Relaxed point defects in BaMgO2 (P3121)

Each is one defect in a periodic cell, named by the atoms that it adds and removes. Nearby atoms may have rearranged, and its site needn't be the most stable one. Unless it was free, the lattice is the bulk crystal's, which may come from another functional.

One interstitial S atom (Ba18Mg18O36S, charge +1, atomic moments summing to 0.8 μB), relaxed in r2SCAN:
73
Lattice="8.852 5.1107 0 0 10.2214 0 0 0 13.5059" pbc="T T T"
S 0.81 1.387 0.002
Ba 2.257 3.9 0.005
Ba 4.788 8.279 0.004
Ba 7.903 13.674 0.004
O 4.016 10.792 0.245
O 0.691 5.879 0.349
O 6.515 5.88 0.268
Mg 7.491 7.359 1.031
Mg 4.714 12.38 1.085
Mg 1.674 7.298 1.199
O 0.505 2.082 1.754
O 6.402 12.552 2.022
O 3.411 7.234 2.085
Ba 7.771 10.27 2.242
Ba 5.104 5.078 2.335
Ba 2.265 10.145 2.289
O 3.415 2.927 2.398
O 6.436 7.944 2.575
O 0.517 8.133 2.559
Mg 1.709 2.899 3.292
Mg 4.695 7.991 3.428
Mg 7.643 13.192 3.42
O 0.741 4.338 4.131
O 6.71 4.397 4.346
O 3.899 9.543 4.278
Ba 1.942 6.808 4.494
Ba 4.9 12.052 4.532
O 1.699 1.467 4.642
Ba 7.842 6.833 4.563
O 7.567 11.709 4.749
O 4.628 6.599 4.815
Mg 2.546 10.203 5.585
Mg 8.424 10.179 5.578
Mg 5.451 5.107 5.713
O 1.668 8.705 6.437
O 7.63 8.673 6.505
O 4.562 3.606 6.562
Ba 1.9 3.279 6.756
Ba 4.905 8.485 6.756
Ba 7.833 13.555 6.755
O 0.852 5.747 6.95
O 3.706 10.939 7.005
O 6.716 5.791 7.074
Mg 1.708 7.268 7.799
Mg 7.574 7.3 7.926
Mg 4.614 12.378 7.933
O 3.411 7.3 8.697
O 6.368 12.401 8.762
O 0.433 2.2 8.87
Ba 2.007 10.203 8.948
Ba 4.934 5.08 9.017
Ba 7.997 10.263 8.979
O 0.464 8.003 9.166
O 6.325 8.141 9.234
O 3.397 2.805 9.38
Mg 4.584 8.054 10.085
Mg 7.614 13.208 10.091
Mg 1.668 2.924 10.22
O 3.674 9.539 10.937
O 6.795 4.506 10.954
O 0.84 4.415 11.115
Ba 1.857 6.953 11.177
Ba 7.664 7.028 11.223
Ba 5.019 11.861 11.27
O 4.57 6.565 11.428
O 7.681 11.813 11.489
O 1.563 1.472 11.759
Mg 5.494 5.093 12.314
Mg 8.374 10.266 12.427
Mg 2.641 10.159 12.481
O 4.754 3.534 13.164
O 1.847 8.576 13.245
O 7.351 8.866 13.267

One interstitial S atom (Ba18Mg18O36S, charge +3, atomic moments summing to 0.8 μB), loosely relaxed in r2SCAN:
73
Lattice="8.852 5.1107 0 0 10.2214 0 0 0 13.5059" pbc="T T T"
Ba 2.215 3.825 0.006
Ba 4.811 8.318 0.004
Ba 7.793 13.487 0.004
O 0.721 5.875 0.331
O 6.566 5.862 0.31
O 3.923 10.833 0.251
Mg 7.393 7.398 1.067
Mg 4.689 12.387 1.096
O 0.537 1.854 1.185
Mg 1.686 7.32 1.178
O 3.44 7.331 2.057
O 6.369 12.521 2.052
Ba 7.813 10.325 2.286
O 3.376 2.92 2.378
Ba 5.067 5.075 2.363
Ba 2.325 10.109 2.366
O 0.516 8.153 2.519
O 6.506 7.979 2.642
Mg 4.731 7.999 3.443
Mg 7.657 13.22 3.411
Mg 1.889 2.997 3.516
O 0.756 4.36 4.143
O 6.707 4.401 4.343
O 3.921 9.541 4.297
Ba 1.947 6.853 4.501
O 1.691 1.452 4.628
Ba 7.841 6.822 4.639
Ba 4.996 12.014 4.573
O 7.628 11.738 4.747
O 4.619 6.588 4.79
Mg 2.569 10.215 5.599
Mg 8.436 10.198 5.596
Mg 5.443 5.11 5.705
O 4.544 3.618 6.548
O 1.693 8.72 6.456
O 7.63 8.697 6.51
Ba 1.916 3.308 6.759
Ba 4.893 8.463 6.756
Ba 7.854 13.592 6.757
O 0.87 5.739 6.964
O 3.728 10.949 7.002
O 6.716 5.819 7.058
Mg 1.714 7.262 7.809
Mg 7.572 7.326 7.913
Mg 4.625 12.398 7.915
O 3.407 7.285 8.722
O 6.362 12.47 8.766
O 0.421 2.184 8.886
Ba 1.999 10.193 8.876
Ba 7.915 10.329 8.94
Ba 4.971 5.103 9.01
O 0.469 8.002 9.171
O 6.312 8.161 9.213
O 3.407 2.825 9.368
Mg 1.662 3.122 10.003
Mg 4.571 8.09 10.068
Mg 7.631 13.235 10.102
O 3.669 9.618 10.868
O 6.813 4.517 10.995
O 0.853 4.378 11.134
Ba 7.596 7.062 11.141
Ba 1.875 6.918 11.151
Ba 5.047 11.923 11.228
O 4.642 6.638 11.454
O 7.671 11.77 11.461
O 1.357 1.388 12.309
Mg 5.506 5.114 12.336
Mg 2.725 10.095 12.444
Mg 8.395 10.248 12.417
O 4.736 3.556 13.182
O 1.808 8.613 13.204
O 7.433 8.806 13.261
S 0.496 0.851 13.496

One interstitial P atom (Ba18Mg18O36P, charge -3), relaxed in r2SCAN:
73
Lattice="8.852 5.1107 0 0 10.2214 0 0 0 13.5059" pbc="T T T"
Ba 1.896 3.268 0
O 3.501 11.24 0.028
O 6.736 5.922 0.063
Ba 4.899 8.635 0.109
O 0.956 5.79 0.248
Mg 7.657 7.251 1.099
Mg 1.749 7.271 1.175
P 6.637 12.765 1.159
Mg 4.546 11.825 1.49
O 0.502 2.078 2.047
O 3.503 7.289 2.004
Ba 5.08 5.138 2.225
Ba 7.832 10.135 2.28
O 4.938 10.141 2.393
Ba 2.159 10.162 2.351
O 6.474 7.724 2.54
O 3.461 2.849 2.603
O 0.737 8.061 2.701
Mg 4.728 8.277 3.274
Mg 7.759 13.218 3.328
Mg 1.708 2.899 3.399
O 0.887 4.417 4.266
O 6.802 4.379 4.33
Ba 7.85 6.831 4.492
Ba 2.109 6.894 4.549
O 3.559 9.266 4.541
Ba 4.899 11.821 4.564
O 4.74 6.625 4.74
O 7.572 11.719 4.693
O 1.684 1.507 4.819
Mg 5.495 5.1 5.634
Mg 8.472 10.25 5.586
Mg 2.427 10.213 5.749
O 7.557 8.745 6.387
O 4.601 3.626 6.52
O 1.529 8.779 6.641
Ba 1.949 3.382 6.75
Ba 4.883 8.444 6.71
Ba 7.814 13.555 6.687
O 0.81 5.842 7.026
O 3.753 10.92 7.039
O 6.713 5.812 7.052
Mg 7.584 7.371 7.815
Mg 4.613 12.408 7.919
Mg 1.673 7.327 7.956
O 0.45 2.306 8.692
O 3.448 7.319 8.731
O 6.387 12.487 8.661
Ba 4.948 5.13 9.012
Ba 1.962 10.275 9.022
Ba 7.955 10.307 9.033
O 6.357 8.222 9.103
O 3.355 2.933 9.222
O 0.527 8.046 9.353
Mg 4.655 8.26 10.025
Mg 7.593 13.194 10.028
Mg 1.664 2.937 10.166
O 3.842 9.806 10.83
O 6.732 4.513 10.874
O 0.656 4.364 11.024
Ba 7.686 7.196 11.194
O 1.396 1.37 11.421
Ba 2.253 6.526 11.415
O 4.899 6.972 11.424
O 7.614 11.784 11.372
Ba 4.962 12.243 11.494
O 3.819 4.325 12.211
Mg 5.45 5.305 12.234
Mg 2.552 10.25 12.226
Mg 8.39 10.397 12.484
Ba 8.363 14.128 12.893
O 2.044 8.635 13.221
O 7.634 8.804 13.35

One interstitial P atom (Ba18Mg18O36P, charge -1), loosely relaxed in r2SCAN:
73
Lattice="8.852 5.1107 0 0 10.2214 0 0 0 13.5059" pbc="T T T"
O 6.722 5.797 0.163
O 3.394 11.238 0.244
O 0.713 5.807 0.283
P 4.79 10.448 1.016
Mg 7.674 7.246 1.106
Mg 1.687 7.214 1.19
Mg 4.729 12.771 1.211
O 0.521 2.139 2.014
O 6.454 13.072 2.045
O 3.402 7.16 2.073
Ba 7.769 10.305 2.197
Ba 2.028 10.173 2.34
Ba 5.211 5.205 2.436
O 3.438 3.199 2.546
O 6.433 7.895 2.502
O 0.55 7.972 2.602
Mg 1.701 3.004 3.346
Mg 4.658 8.135 3.29
Mg 7.695 13.271 3.48
O 0.716 4.431 4.2
O 3.744 9.46 4.371
Ba 4.827 11.983 4.41
O 6.929 4.53 4.454
Ba 2.031 6.826 4.508
Ba 7.896 6.97 4.533
O 1.765 1.568 4.745
O 7.482 11.733 4.737
O 4.727 6.654 4.763
Mg 8.399 10.258 5.604
Mg 5.533 5.155 5.705
Mg 2.499 10.234 5.663
O 4.634 3.608 6.487
O 1.604 8.743 6.495
O 7.586 8.749 6.523
Ba 4.912 8.496 6.716
Ba 1.955 3.357 6.751
Ba 7.831 13.572 6.766
O 0.835 5.806 6.967
O 3.737 10.91 7.038
O 6.717 5.812 7.127
Mg 1.705 7.301 7.839
Mg 7.598 7.324 7.907
Mg 4.662 12.38 7.873
O 0.505 2.221 8.72
O 3.452 7.315 8.653
O 6.396 12.368 8.73
Ba 4.981 5.053 9.005
Ba 2.05 10.209 9.014
Ba 7.996 10.215 8.994
O 3.455 2.857 9.273
O 0.511 7.98 9.26
O 6.405 8.099 9.29
Mg 1.731 2.894 10.136
Mg 4.642 8 10.071
Mg 7.619 13.103 10.097
O 0.854 4.389 11.004
O 6.807 4.382 10.956
O 3.734 9.414 11.044
Ba 1.9 6.831 11.23
Ba 7.867 6.849 11.209
O 4.594 6.417 11.283
Ba 4.944 11.844 11.345
O 1.632 1.397 11.442
O 7.631 11.685 11.457
Mg 5.516 5.006 12.272
Mg 2.475 10.134 12.376
Mg 8.394 10.164 12.378
O 4.561 3.607 13.107
O 7.7 8.566 13.192
O 1.729 8.617 13.294
Ba 4.85 7.843 13.439
Ba 1.911 3.32 13.501
Ba 7.893 13.557 13.475

One interstitial P atom (Ba18Mg18O36P, charge +1), relaxed in r2SCAN:
73
Lattice="8.852 5.1107 0 0 10.2214 0 0 0 13.5059" pbc="T T T"
Ba 4.893 8.47 0.027
Ba 7.82 13.481 0.037
O 6.809 5.693 0.225
O 0.841 5.764 0.273
O 3.731 10.904 0.275
Mg 7.638 7.223 1.034
Mg 4.663 12.358 1.15
Mg 1.699 7.251 1.157
O 0.462 2.227 2.003
O 3.434 7.343 2.038
O 6.353 12.242 2.108
Ba 5.01 5.161 2.215
Ba 1.988 10.199 2.22
O 6.352 7.866 2.345
Ba 7.982 10.085 2.252
O 3.43 2.919 2.469
O 0.449 7.918 2.574
Mg 1.721 2.932 3.342
Mg 4.755 8.143 3.394
Mg 7.567 13.051 3.386
O 1.094 4.527 4.172
O 3.588 9.477 4.242
O 6.739 4.284 4.314
Ba 7.783 6.86 4.401
Ba 2.141 6.989 4.418
Ba 4.661 12.059 4.493
O 1.633 1.527 4.738
O 4.753 6.643 4.731
O 7.571 11.362 4.982
P 6.625 9.954 5.341
Mg 5.5 5.1 5.637
Mg 2.392 10.206 5.638
Mg 0.181 5.128 5.685
O 7.638 8.987 6.36
O 1.645 8.641 6.523
O 4.72 3.576 6.566
Ba 2.095 3.182 6.839
Ba 4.629 8.403 6.858
Ba 7.798 13.613 6.859
O 6.749 5.879 6.968
O 3.535 10.966 7.061
O 1.091 5.652 7.213
Mg 7.564 7.35 7.876
Mg 4.694 12.299 7.908
Mg 1.699 7.282 7.964
O 0.437 2.284 8.725
O 6.399 12.385 8.79
O 3.395 7.324 8.866
Ba 4.95 5.083 9.033
Ba 1.987 10.221 9.097
Ba 7.997 10.254 9.058
O 6.333 8.117 9.177
O 3.445 2.866 9.278
O 0.442 8.024 9.276
Mg 1.701 2.947 10.139
Mg 4.662 8.065 10.179
Mg 7.588 13.139 10.176
O 0.864 4.442 11.017
O 6.7 4.428 10.954
O 3.743 9.531 11.038
Ba 7.818 6.867 11.228
Ba 1.959 6.885 11.301
Ba 4.886 11.954 11.279
O 1.637 1.49 11.498
O 4.675 6.627 11.542
O 7.579 11.705 11.538
Mg 5.508 5.082 12.378
Mg 2.485 10.212 12.409
Mg 8.453 10.2 12.393
O 7.589 8.673 13.203
O 4.694 3.565 13.277
O 1.635 8.705 13.302
Ba 1.984 3.336 13.494

One interstitial P atom (Ba18Mg18O36P, charge +3), loosely relaxed in r2SCAN:
73
Lattice="8.852 5.1107 0 0 10.2214 0 0 0 13.5059" pbc="T T T"
Ba 7.886 13.326 0.013
O 3.738 11.007 0.15
O 7.386 5.989 0.218
O 0.768 5.696 0.312
P 0.139 0.79 0.525
Mg 7.391 7.771 1.04
Mg 4.675 12.413 1.122
Mg 1.743 7.142 1.165
O 0.377 2.086 1.519
O 3.457 7.258 2.083
O 6.358 12.486 2.075
Ba 5.051 5.065 2.347
O 3.378 2.975 2.402
Ba 2.275 9.969 2.368
Ba 7.897 10.379 2.352
O 0.514 7.88 2.53
O 6.389 8.079 2.573
Mg 1.683 2.854 3.261
Mg 7.655 13.199 3.428
Mg 4.694 7.995 3.457
O 0.729 4.261 4.165
O 6.705 4.403 4.307
O 3.895 9.519 4.322
O 1.625 1.361 4.528
Ba 1.968 6.751 4.538
Ba 7.781 6.857 4.551
Ba 4.939 12.008 4.555
O 4.644 6.57 4.785
O 7.602 11.719 4.762
Mg 2.517 10.184 5.577
Mg 8.413 10.174 5.599
Mg 5.461 5.093 5.697
O 1.71 8.661 6.46
O 7.543 8.7 6.461
Ba 1.93 3.249 6.555
O 4.554 3.618 6.554
Ba 7.858 13.568 6.746
Ba 4.853 8.479 6.767
O 0.886 5.681 6.962
O 6.736 5.795 7.041
O 3.642 10.994 6.98
Mg 1.725 7.213 7.82
Mg 7.552 7.341 7.86
Mg 4.605 12.401 7.92
O 0.442 2.216 8.76
O 3.401 7.26 8.787
O 6.354 12.439 8.76
Ba 1.954 10.189 8.865
Ba 7.902 10.316 8.901
Ba 5.009 5.117 8.97
O 0.472 7.973 9.151
O 6.283 8.191 9.169
O 3.468 2.835 9.432
Mg 1.68 3.205 9.82
Mg 4.578 8.123 10.108
Mg 7.639 13.219 10.081
O 6.85 4.525 10.947
O 3.538 9.61 10.933
O 0.843 4.307 11.085
Ba 1.903 6.883 11.147
Ba 7.684 7.124 11.088
Ba 5.03 11.858 11.25
O 7.716 11.762 11.425
O 4.771 6.706 11.545
Mg 5.581 5.106 12.249
Mg 8.415 10.225 12.361
Mg 2.423 10.138 12.47
O 0.875 1.189 12.67
O 7.209 8.953 13.099
O 1.882 8.464 13.238
O 4.875 3.686 13.301
Ba 2.201 3.56 13.381
Ba 4.66 8.476 13.503

One interstitial P atom (Ba18Mg18O36P, charge +5), loosely relaxed in r2SCAN:
73
Lattice="8.852 5.1107 0 0 10.2214 0 0 0 13.5059" pbc="T T T"
O 0.814 6.127 0.105
O 3.183 11.158 0.229
Ba 2.004 3.845 0.256
O 6.54 5.815 0.277
O 0.711 1.385 0.554
Mg 7.54 7.232 1.023
Mg 1.672 7.437 1.188
Mg 4.525 12.5 1.17
O 3.446 7.609 1.898
O 6.267 12.402 1.999
Ba 5.061 5.205 2.346
Ba 7.827 10.271 2.345
O 3.291 2.986 2.489
O 0.453 8.148 2.496
O 6.609 7.891 2.63
Ba 2.038 10.195 2.683
Mg 4.759 8.081 3.361
Mg 7.575 13.201 3.354
Mg 2.026 3.147 3.859
O 6.706 4.423 4.288
O 0.819 4.5 4.32
O 3.902 9.559 4.287
Ba 1.941 6.943 4.592
Ba 5.008 12.022 4.601
O 4.578 6.611 4.685
Ba 7.885 6.892 4.719
O 7.604 11.764 4.72
O 1.747 1.533 4.85
Mg 5.423 5.14 5.633
Mg 2.711 10.271 5.682
Mg 8.387 10.295 5.708
O 4.525 3.675 6.526
O 7.649 8.744 6.613
O 1.743 8.835 6.597
Ba 7.871 13.63 6.66
Ba 4.943 8.349 6.753
O 6.726 5.865 6.967
O 4.043 10.908 6.979
Ba 1.902 3.628 7.054
O 0.656 6 7.17
Mg 4.732 12.472 7.876
Mg 7.628 7.281 7.955
Mg 1.695 7.416 7.995
Ba 2.197 10.455 8.639
O 3.424 7.062 8.724
O 6.484 12.609 8.729
O 0.465 2.14 8.906
Ba 5.19 5.065 8.992
Ba 7.713 10.228 9.019
O 3.389 2.789 9.332
O 6.331 7.969 9.282
O 0.799 8.31 9.791
Mg 4.566 7.958 10.056
Mg 7.688 13.203 10.199
Mg 1.676 2.802 10.256
O 3.665 9.453 10.884
Ba 2.095 6.255 11
O 6.789 4.43 11.106
Mg 1.789 9.288 11.182
Ba 4.869 11.891 11.23
O 0.78 4.128 11.266
Ba 7.687 6.955 11.301
O 7.496 11.651 11.426
O 4.595 6.6 11.526
O 1.635 1.113 11.702
Mg 5.419 5.071 12.382
Mg 8.353 10.258 12.426
O 4.518 3.536 13.182
O 1.535 9.346 13.183
P 1.763 10.898 13.193
Ba 4.825 8.493 13.351
O 7.517 8.84 13.435
Ba 7.668 13.51 13.502

One interstitial P atom (Ba18Mg18O36P, charge -2, atomic moments summing to 0.6 μB), loosely relaxed in r2SCAN:
73
Lattice="8.852 5.1107 0 0 10.2214 0 0 0 13.5059" pbc="T T T"
Ba 4.822 8.335 0.028
O 0.907 5.715 0.287
O 6.652 5.738 0.273
P 6.225 10.906 0.309
O 3.134 11.166 0.335
Mg 1.701 7.242 1.124
Mg 7.605 7.185 1.148
Mg 4.502 12.422 1.083
O 3.395 7.327 2.065
O 6.235 12.835 2.136
O 0.413 2.191 2.169
Ba 5.013 5.049 2.281
Ba 8.101 10.096 2.343
Ba 1.99 10.193 2.314
O 6.397 7.88 2.542
O 0.475 7.957 2.504
O 3.413 2.946 2.6
Mg 4.677 8.029 3.392
Mg 7.635 13.191 3.414
Mg 1.721 2.908 3.459
O 3.828 9.53 4.277
O 0.933 4.4 4.414
O 6.846 4.465 4.371
Ba 4.922 11.978 4.431
Ba 1.965 6.867 4.49
Ba 7.849 6.878 4.534
O 1.682 1.48 4.824
O 4.628 6.612 4.801
O 7.628 11.718 4.754
Mg 2.57 10.212 5.643
Mg 5.494 5.114 5.661
Mg 8.446 10.234 5.693
O 1.704 8.679 6.432
O 4.636 3.584 6.465
O 7.527 8.727 6.477
Ba 1.963 3.351 6.761
Ba 4.885 8.454 6.765
Ba 7.857 13.59 6.751
O 3.802 10.891 7.033
O 0.802 5.806 7.094
O 6.68 5.803 7.088
Mg 1.694 7.332 7.873
Mg 7.574 7.323 7.876
Mg 4.662 12.41 7.864
O 0.468 2.221 8.672
O 6.39 12.445 8.719
O 3.414 7.337 8.752
Ba 4.958 5.121 9.036
Ba 2.079 10.248 9.013
Ba 7.949 10.223 9.076
O 3.399 2.949 9.205
O 6.35 8.069 9.248
O 0.48 8.196 9.164
Mg 1.666 2.919 10.086
Mg 4.627 8.064 10.147
Mg 7.631 13.205 10.068
O 6.631 4.348 11.008
O 0.804 4.371 11
O 3.775 9.55 11.043
Ba 1.849 6.802 11.247
Ba 7.803 6.808 11.206
O 1.577 1.381 11.317
O 7.899 11.753 11.297
Ba 4.906 12.015 11.28
O 4.644 6.598 11.454
Mg 5.41 5.087 12.391
Mg 2.415 10.194 12.359
Mg 8.34 10.208 12.486
O 4.42 3.683 13.222
O 7.86 8.395 13.166
O 1.69 8.601 13.206
Ba 1.803 3.22 13.456
Ba 7.803 13.492 13.495

One interstitial P atom (Ba18Mg18O36P, atomic moments summing to 0.6 μB), loosely relaxed in r2SCAN:
73
Lattice="8.852 5.1107 0 0 10.2214 0 0 0 13.5059" pbc="T T T"
O 6.666 5.795 0.194
O 0.748 5.811 0.251
O 3.587 11.119 0.309
Mg 7.651 7.243 1.112
Mg 1.705 7.234 1.165
P 4.87 10.456 1.177
Mg 4.648 12.828 1.166
O 0.508 2.142 2.01
O 3.43 7.234 2.032
O 6.381 12.888 2.007
Ba 7.899 10.265 2.236
Ba 5.162 5.227 2.421
Ba 1.969 10.161 2.381
O 3.406 3.187 2.518
O 6.429 7.937 2.503
O 0.511 7.951 2.567
Mg 4.662 8.138 3.319
Mg 1.692 2.987 3.361
Mg 7.644 13.221 3.441
O 0.743 4.429 4.221
O 6.877 4.501 4.377
O 3.707 9.447 4.376
Ba 4.817 11.973 4.435
Ba 2.021 6.853 4.535
Ba 7.872 6.95 4.548
O 1.741 1.551 4.747
O 4.715 6.645 4.746
O 7.482 11.714 4.73
Mg 8.4 10.25 5.616
Mg 5.522 5.139 5.677
Mg 2.49 10.233 5.679
O 4.63 3.603 6.471
O 1.595 8.746 6.515
O 7.599 8.734 6.529
Ba 4.918 8.487 6.722
Ba 1.946 3.358 6.757
Ba 7.831 13.564 6.753
O 0.831 5.813 6.973
O 3.742 10.908 7.04
O 6.726 5.808 7.08
Mg 1.7 7.301 7.857
Mg 7.613 7.302 7.903
Mg 4.661 12.391 7.859
O 0.512 2.188 8.744
O 3.448 7.331 8.678
O 6.388 12.383 8.736
Ba 4.995 5.075 8.986
Ba 2.062 10.203 9.011
Ba 7.987 10.211 8.989
O 3.459 2.883 9.258
O 0.513 7.992 9.276
O 6.418 8.062 9.29
Mg 1.742 2.907 10.136
Mg 4.657 8.009 10.074
Mg 7.622 13.114 10.099
O 0.844 4.395 10.997
O 6.802 4.388 10.969
O 3.798 9.431 11.086
Ba 1.905 6.826 11.227
Ba 7.891 6.832 11.197
Ba 4.934 11.899 11.248
O 4.608 6.453 11.325
O 1.707 1.444 11.496
O 7.607 11.698 11.471
Mg 5.501 5.014 12.276
Mg 2.507 10.147 12.376
Mg 8.384 10.172 12.365
O 4.511 3.6 13.059
O 7.698 8.563 13.186
O 1.72 8.669 13.303
Ba 4.904 7.95 13.382
Ba 1.864 3.345 13.489
Ba 7.891 13.544 13.466

One interstitial P atom (Ba18Mg18O36P, charge +2, atomic moments summing to 0.6 μB), relaxed in r2SCAN:
73
Lattice="8.852 5.1107 0 0 10.2214 0 0 0 13.5059" pbc="T T T"
Ba 4.9 8.483 0.019
O 6.78 5.719 0.256
O 0.853 5.771 0.261
O 3.731 10.912 0.262
Mg 7.627 7.241 1.067
Mg 1.704 7.261 1.143
Mg 4.655 12.364 1.143
O 0.458 2.202 2.021
O 3.439 7.338 2.027
O 6.342 12.25 2.105
Ba 4.972 5.158 2.198
Ba 8.02 10.124 2.172
Ba 2.009 10.207 2.2
O 6.392 7.936 2.425
O 3.41 2.932 2.47
O 0.449 7.909 2.573
Mg 7.552 13.126 3.311
Mg 1.697 2.945 3.353
Mg 4.732 8.128 3.378
O 1.029 4.542 4.172
O 3.601 9.484 4.219
O 6.732 4.286 4.318
Ba 7.819 6.753 4.374
Ba 2.139 6.999 4.409
Ba 4.629 12.104 4.467
O 4.749 6.65 4.737
O 1.656 1.545 4.769
O 7.467 11.307 5.046
P 6.623 9.935 5.265
Mg 5.489 5.102 5.643
Mg 2.436 10.202 5.635
Mg 0.173 5.142 5.71
O 7.523 9.03 6.27
O 1.676 8.635 6.524
O 4.711 3.583 6.566
Ba 2.11 3.193 6.861
Ba 4.619 8.345 6.883
Ba 7.822 13.651 6.881
O 6.748 5.866 6.969
O 3.656 10.927 7.026
O 1.05 5.643 7.247
Mg 7.561 7.271 7.944
Mg 4.715 12.31 7.91
Mg 1.691 7.277 7.976
O 0.447 2.28 8.716
O 6.43 12.387 8.761
O 3.397 7.297 8.866
Ba 4.938 5.063 9.065
Ba 2.027 10.226 9.092
Ba 7.996 10.238 9.109
O 6.332 8.107 9.174
O 3.445 2.839 9.269
O 0.455 8.058 9.278
Mg 1.705 2.934 10.142
Mg 4.664 8.054 10.182
Mg 7.599 13.145 10.17
O 0.872 4.429 11.022
O 6.706 4.42 10.981
O 3.752 9.525 11.038
Ba 1.965 6.886 11.306
Ba 7.828 6.86 11.266
Ba 4.894 11.951 11.288
O 1.632 1.478 11.489
O 4.68 6.627 11.544
O 7.59 11.697 11.52
Mg 5.497 5.088 12.392
Mg 2.486 10.209 12.4
Mg 8.464 10.2 12.387
O 7.599 8.688 13.23
O 4.681 3.572 13.282
O 1.632 8.714 13.301
Ba 1.977 3.32 13.484
Ba 7.825 13.506 13.502

One interstitial P atom (Ba18Mg18O36P, charge +4, atomic moments summing to 0.3 μB), loosely relaxed in r2SCAN:
73
Lattice="8.852 5.1107 0 0 10.2214 0 0 0 13.5059" pbc="T T T"
Ba 7.702 13.539 0.016
O 0.829 6.104 0.097
O 3.204 11.141 0.184
Ba 1.929 3.761 0.3
O 6.543 5.866 0.312
O 0.692 1.248 0.359
Mg 7.612 7.245 1.136
Mg 1.668 7.422 1.182
Mg 4.53 12.507 1.175
O 3.416 7.527 1.925
O 6.28 12.412 1.981
Ba 5.017 5.225 2.348
Ba 7.821 10.244 2.388
O 3.318 2.962 2.529
O 0.426 8.171 2.461
O 6.454 7.976 2.605
Ba 1.919 10.291 2.654
Mg 7.551 13.214 3.349
Mg 4.667 8.113 3.379
Mg 1.798 3.112 3.677
O 6.694 4.454 4.28
O 3.798 9.594 4.26
O 0.858 4.564 4.445
Ba 1.916 6.965 4.586
Ba 4.928 12.067 4.575
O 4.567 6.649 4.731
Ba 7.813 6.955 4.683
O 7.58 11.794 4.734
O 1.704 1.581 4.893
Mg 5.429 5.165 5.646
Mg 2.658 10.296 5.675
Mg 8.367 10.339 5.753
O 4.595 3.685 6.564
O 1.742 8.838 6.622
O 7.584 8.785 6.617
Ba 7.863 13.634 6.671
Ba 4.918 8.381 6.778
Ba 1.934 3.623 6.93
O 6.74 5.869 6.977
O 4.015 10.937 6.964
O 0.632 6.013 7.22
Mg 7.64 7.296 7.94
Mg 4.753 12.467 7.89
Mg 1.699 7.412 8.025
Ba 2.186 10.485 8.63
O 3.44 7.056 8.747
O 0.495 2.181 8.849
O 6.503 12.597 8.754
Ba 5.218 5.064 9.008
Ba 7.74 10.202 9.056
O 3.425 2.802 9.337
O 6.372 7.93 9.306
O 0.825 8.28 9.786
Mg 4.614 7.935 10.074
Mg 1.698 2.817 10.212
Mg 7.713 13.192 10.22
O 3.765 9.472 10.831
Ba 2.117 6.207 11.04
O 6.807 4.419 11.136
Mg 1.906 9.213 11.115
Ba 4.884 11.894 11.242
O 0.77 4.097 11.264
Ba 7.739 6.935 11.36
O 7.515 11.649 11.449
O 4.605 6.591 11.547
O 1.728 1.028 11.586
Mg 5.433 5.075 12.415
Mg 8.355 10.248 12.447
O 1.655 9.252 13.095
P 1.822 10.817 13.085
O 4.512 3.55 13.201
Ba 4.884 8.441 13.433
O 7.55 8.816 13.45

One interstitial C atom (Ba18CMg18O36, charge +2), loosely relaxed in r2SCAN:
73
Lattice="8.852 5.1107 0 0 10.2214 0 0 0 13.5059" pbc="T T T"
O 0.74 5.862 0.213
O 6.695 5.722 0.266
O 4.33 10.96 0.645
Mg 4.388 2.641 1.124
Mg 7.657 7.179 1.124
Mg 1.697 7.281 1.124
C 5.555 10.84 1.152
O 6.069 11.976 1.632
O 0.548 2.182 1.984
O 3.403 7.404 2.036
Ba 5.01 5.332 2.327
Ba 8.04 10.055 2.273
Ba 2.009 10.155 2.342
O 6.425 7.84 2.53
O 0.408 8.004 2.454
O 3.451 3.137 2.645
Mg 1.705 2.932 3.413
Mg 4.697 8.119 3.395
Mg 7.728 13.168 3.541
O 6.654 4.359 4.19
O 0.814 4.397 4.29
O 3.779 9.566 4.253
Ba 2.005 6.821 4.549
Ba 7.864 6.852 4.567
Ba 4.836 12.016 4.583
O 1.683 1.472 4.734
O 7.513 11.663 4.696
O 4.65 6.644 4.758
Mg 5.466 5.105 5.627
Mg 2.523 10.209 5.638
Mg 8.402 10.21 5.635
O 4.606 3.62 6.506
O 1.652 8.704 6.481
O 7.583 8.693 6.509
Ba 1.916 3.352 6.765
Ba 4.914 8.474 6.764
Ba 7.829 13.547 6.813
O 0.784 5.818 7.007
O 6.749 5.767 6.984
O 3.77 10.922 7.002
Mg 1.694 7.289 7.88
Mg 7.612 7.26 7.876
Mg 4.635 12.419 7.878
O 0.483 2.15 8.768
O 3.422 7.333 8.751
O 6.364 12.421 8.752
Ba 2.062 10.218 8.93
Ba 5 5.126 8.992
Ba 7.911 10.2 8.994
O 3.416 2.932 9.248
O 6.381 8.002 9.241
O 0.494 8.033 9.282
Mg 1.698 2.928 10.125
Mg 4.66 8.053 10.118
Mg 7.604 13.142 10.117
O 0.773 4.404 10.996
O 6.738 4.391 11.019
O 3.845 9.551 11.054
Ba 1.95 6.776 11.203
Ba 7.833 6.846 11.184
Ba 4.877 12.04 11.172
O 4.644 6.614 11.47
O 7.525 11.729 11.5
O 1.741 1.527 11.561
Mg 2.416 10.103 12.189
Mg 5.464 5.105 12.341
Mg 8.325 10.214 12.359
O 4.411 3.692 13.101
O 7.693 8.582 13.226
O 1.724 8.755 13.296
Ba 1.739 3.435 13.426
Ba 7.914 13.562 13.405
Ba 4.978 8.301 13.486
